Relaxed crystal structures

LiScHf2N4 (I-4m2), relaxed in r2SCAN:
{"group": "I-4m2", "cell": {"a": 4.44, "c": 9.068}, "sites": [["Li", "2a", 0, 0, 0], ["Hf", "2b", 0, 0, 0.5], ["Sc", "2c", 0, 0.5, 0.25], ["Hf", "2d", 0, 0.5, 0.75], ["N", "4e", 0, 0, 0.2624], ["N", "4f", 0, 0.5, 0.9932]]}

LiAlHf2N4 (I-4m2), no spin, relaxed in r2SCAN:
{"group": "I-4m2", "cell": {"a": 4.381, "c": 8.678}, "sites": [["Li", "2a", 0, 0, 0], ["Hf", "2b", 0, 0, 0.5], ["Al", "2c", 0, 0.5, 0.25], ["Hf", "2d", 0, 0.5, 0.75], ["N", "4e", 0, 0, 0.2554], ["N", "4f", 0, 0.5, 1.0052]]}

LiSc2TaN4 (I4/mmm), no spin, relaxed in r2SCAN:
{"group": "I4/mmm", "cell": {"a": 4.333, "c": 9.111}, "sites": [["Li", "2a", 0, 0, 0], ["Ta", "2b", 0, 0, 0.5], ["Sc", "4d", 0, 0.5, 0.25], ["N", "4c", 0, 0.5, 0], ["N", "4e", 0, 0, 0.2737]]}

LiTaN2 (I41/amd), no spin, relaxed in r2SCAN:
{"group": "I4_1/amd", "origin": 1, "cell": {"a": 4.151, "c": 9.327}, "sites": [["Ta", "4a", 0, 0, 0], ["Li", "4b", 0, 0, 0.5], ["N", "8e", 0, 0, 0.2249]]}

LiTaN2 (I41/amd), relaxed in r2SCAN:
{"group": "I4_1/amd", "origin": 1, "cell": {"a": 4.151, "c": 9.327}, "sites": [["Ta", "4a", 0, 0, 0], ["Li", "4b", 0, 0, 0.5], ["N", "8e", 0, 0, 0.2249]]}
